Relaxed structures: monolayer PbI2 on Cd(0001)

The learned potential PET-MAD placed the sheet on the contact. DFT then relaxed the sheet and the contact's outer planes.

The sheet on a slab of the contact (Cd28I6Pb3), relaxed in r2SCAN+rVV10:
37
Lattice="0 7.8908 0 -6.8336 -3.9454 0 0 0 29.7996" pbc="T T F"
Cd -6.508 -2.255 6.995
Cd -1.627 -0.564 6.995
Cd -4.556 0 6.995
Cd -2.603 2.254 6.995
Cd -5.532 2.818 6.995
Cd -0.651 4.509 6.995
Cd -3.58 5.073 6.995
Cd -4.881 -1.691 9.812
Cd 0 0 9.812
Cd -2.929 0.564 9.812
Cd -5.857 1.127 9.812
Cd -0.976 2.818 9.812
Cd -3.905 3.382 9.812
Cd -1.953 5.636 9.812
Cd -6.508 -2.255 12.647
Cd -1.627 -0.564 12.647
Cd -4.556 0 12.647
Cd -2.603 2.254 12.647
Cd -5.532 2.818 12.647
Cd -0.651 4.509 12.647
Cd -3.58 5.073 12.647
Cd -4.879 -1.694 15.47
Cd -2.927 0.568 15.474
Cd -5.862 1.126 15.47
Cd -0.971 2.817 15.478
Cd -3.908 3.378 15.475
Cd -1.955 5.641 15.479
Cd -0.001 7.89 15.504
I -4.462 0.056 19.041
I -2.185 4 19.041
I -6.742 -3.891 19.051
Pb -4.46 -2.573 20.952
Pb -6.741 1.367 20.953
Pb -2.188 1.372 20.954
I -6.74 -1.26 22.84
I -2.186 -1.26 22.84
I -4.463 2.686 22.84

The sheet on a slab of the contact (Cd35I6Pb3), relaxed in r2SCAN+rVV10:
44
Lattice="0 7.8908 0 -6.8336 -3.9454 0 0 0 32.5914" pbc="T T F"
Cd -4.881 -1.691 7.177
Cd 0 0 7.177
Cd -2.929 0.564 7.177
Cd -5.857 1.127 7.177
Cd -0.976 2.818 7.177
Cd -3.905 3.382 7.177
Cd -1.953 5.636 7.177
Cd -6.508 -2.255 9.948
Cd -1.627 -0.564 9.948
Cd -4.556 0 9.948
Cd -2.603 2.254 9.948
Cd -5.532 2.818 9.948
Cd -0.651 4.509 9.948
Cd -3.58 5.073 9.948
Cd -4.881 -1.691 12.646
Cd 0 0 12.646
Cd -2.929 0.564 12.646
Cd -5.857 1.127 12.646
Cd -0.976 2.818 12.646
Cd -3.905 3.382 12.646
Cd -1.953 5.636 12.646
Cd -6.508 -2.255 15.36
Cd -1.627 -0.564 15.36
Cd -4.556 0 15.36
Cd -2.603 2.254 15.36
Cd -5.532 2.818 15.36
Cd -0.651 4.509 15.36
Cd -3.58 5.073 15.36
Cd -4.88 -1.693 18.164
Cd -0.002 -0.001 18.218
Cd -2.927 0.568 18.177
Cd -5.862 1.127 18.169
Cd -0.972 2.816 18.181
Cd -3.909 3.379 18.176
Cd -1.955 5.641 18.181
I -4.439 0.085 21.741
I -2.162 4.029 21.743
I -6.719 -3.862 21.754
Pb -4.437 -2.543 23.663
Pb -6.718 1.396 23.664
Pb -2.167 1.401 23.665
I -6.717 -1.231 25.549
I -2.163 -1.233 25.549
I -4.44 2.714 25.549
